Relaxed surfaces of Ti4Ge3Sb5 (P-42m)

Miller indices refer to the conventional cell with roughly a = 5.3 Å, c = 8.2 Å. A slab's termination, or an adsorbate's site, needn't be the most stable one. Unless it was free, the lattice is the bulk crystal's, which may come from another functional.

A (001) slab with F added as an adsorbate (1 F, 12 Ge, 20 Sb and 16 Ti atoms), relaxed in r2SCAN with the first 24 atoms held:
49
Lattice="5.3386 5.3386 0 -5.3386 5.3386 0 0 0 29.3014" pbc="T T F"
Sb 1.313 1.313 6.181
Sb -1.313 4.026 6.181
Sb 4.026 4.026 6.181
Sb 1.313 6.651 6.181
Ti -1.38 1.38 7.188
Ti -3.959 3.959 7.188
Ti 1.38 3.959 7.188
Ti -1.38 6.718 7.188
Sb 0 0 9.281
Ge -2.669 2.669 9.294
Ge 0 2.669 9.296
Ge 2.669 2.669 9.294
Ge -2.669 5.339 9.296
Sb 0 5.339 9.281
Ge 2.669 5.339 9.296
Ge 0 8.008 9.296
Ti 1.364 1.364 11.339
Ti -1.364 3.975 11.339
Ti 3.975 3.975 11.339
Ti 1.364 6.702 11.339
Sb -1.33 1.33 12.441
Sb -4.009 4.009 12.441
Sb 1.33 4.009 12.441
Sb -1.33 6.668 12.441
Sb -1.331 4.009 14.353
Sb -4.002 6.668 14.363
Sb 1.329 6.669 14.353
Sb -1.33 9.341 14.363
Ti -1.344 1.344 15.45
Ti 1.364 3.974 15.448
Ti -3.99 3.99 15.466
Ti -1.367 6.706 15.485
Ge -2.636 2.636 17.416
Ge 0.005 2.67 17.505
Ge 2.667 2.672 17.507
Ge -2.681 5.316 17.526
Sb 0.002 5.337 17.512
Ge 2.669 5.334 17.505
Ge 0.023 8.02 17.526
Sb -5.337 5.337 17.609
Ti 1.355 1.514 19.65
Ti -1.382 3.852 19.565
Ti 3.825 3.984 19.65
Ti 1.486 6.72 19.565
F -3.275 3.275 20.229
Sb -1.303 6.641 20.454
Sb 1.238 4.101 20.719
Sb -1.391 1.391 20.989
Sb -4.866 4.866 21.532

A (001) slab with F added as an adsorbate (1 F, 12 Ge, 20 Sb and 16 Ti atoms), relaxed in r2SCAN with the first 24 atoms held:
49
Lattice="5.3386 5.3386 0 -5.3386 5.3386 0 0 0 29.3014" pbc="T T F"
Sb 1.313 1.313 6.181
Sb -1.313 4.026 6.181
Sb 4.026 4.026 6.181
Sb 1.313 6.651 6.181
Ti -1.38 1.38 7.188
Ti -3.959 3.959 7.188
Ti 1.38 3.959 7.188
Ti -1.38 6.718 7.188
Sb 0 0 9.281
Ge -2.669 2.669 9.294
Ge 0 2.669 9.296
Ge 2.669 2.669 9.294
Ge -2.669 5.339 9.296
Sb 0 5.339 9.281
Ge 2.669 5.339 9.296
Ge 0 8.008 9.296
Ti 1.364 1.364 11.339
Ti -1.364 3.975 11.339
Ti 3.975 3.975 11.339
Ti 1.364 6.702 11.339
Sb -1.33 1.33 12.441
Sb -4.009 4.009 12.441
Sb 1.33 4.009 12.441
Sb -1.33 6.668 12.441
Sb 1.332 1.332 14.358
Sb -1.327 4.012 14.36
Sb 4.005 4.005 14.373
Sb 1.328 6.667 14.362
Ti -1.368 1.385 15.459
Ti -3.953 3.971 15.459
Ti 1.343 3.979 15.465
Ti -1.36 6.681 15.465
Sb 0.002 0.002 17.466
Ge -2.668 2.671 17.545
Ge -0.003 2.667 17.53
Ge 2.663 2.663 17.472
Ge -2.671 5.335 17.53
Ge 2.663 5.345 17.459
Ge 0.006 8.001 17.459
Sb -0.015 5.324 17.572
Ti 3.97 3.97 19.479
Ti 1.369 1.369 19.62
Ti 1.373 6.712 19.634
Ti -1.378 3.961 19.906
Sb 1.434 4.02 20.579
Sb 4.022 6.542 20.572
Sb -1.319 6.772 20.579
Sb 1.203 9.361 20.572
F -1.353 3.986 21.758

A (001) slab (12 Ge, 20 Sb and 16 Ti atoms), relaxed in r2SCAN with the first 24 atoms held:
48
Lattice="5.3386 5.3386 0 -5.3386 5.3386 0 0 0 29.3014" pbc="T T F"
Sb 1.313 1.313 6.181
Sb -1.313 4.026 6.181
Sb 4.026 4.026 6.181
Sb 1.313 6.651 6.181
Ti -1.38 1.38 7.188
Ti -3.959 3.959 7.188
Ti 1.38 3.959 7.188
Ti -1.38 6.718 7.188
Sb 0 0 9.281
Ge -2.669 2.669 9.294
Ge 0 2.669 9.296
Ge 2.669 2.669 9.294
Ge -2.669 5.339 9.296
Sb 0 5.339 9.281
Ge 2.669 5.339 9.296
Ge 0 8.008 9.296
Ti 1.364 1.364 11.339
Ti -1.364 3.975 11.339
Ti 3.975 3.975 11.339
Ti 1.364 6.702 11.339
Sb -1.33 1.33 12.441
Sb -4.009 4.009 12.441
Sb 1.33 4.009 12.441
Sb -1.33 6.668 12.441
Sb -1.333 3.994 14.352
Sb -4.002 6.647 14.362
Sb 1.345 6.671 14.352
Sb -1.309 9.34 14.362
Ti 1.383 3.956 15.42
Ti -1.348 1.348 15.479
Ti -3.97 3.97 15.495
Ti -1.359 6.698 15.46
Sb 0.018 5.32 17.43
Ge 0.021 2.659 17.487
Ge 2.68 5.318 17.487
Ge -2.656 7.994 17.481
Ge -2.661 2.661 17.569
Sb -5.327 5.327 17.589
Ge -2.663 5.316 17.554
Ge 0.022 8.002 17.554
Ti 1.369 1.475 19.609
Ti -1.144 3.972 19.554
Ti 3.864 3.97 19.609
Ti 1.367 6.482 19.554
Sb -1.302 6.64 20.484
Sb -1.49 1.49 20.776
Sb 1.34 3.999 20.803
Sb -4.917 4.917 21.516
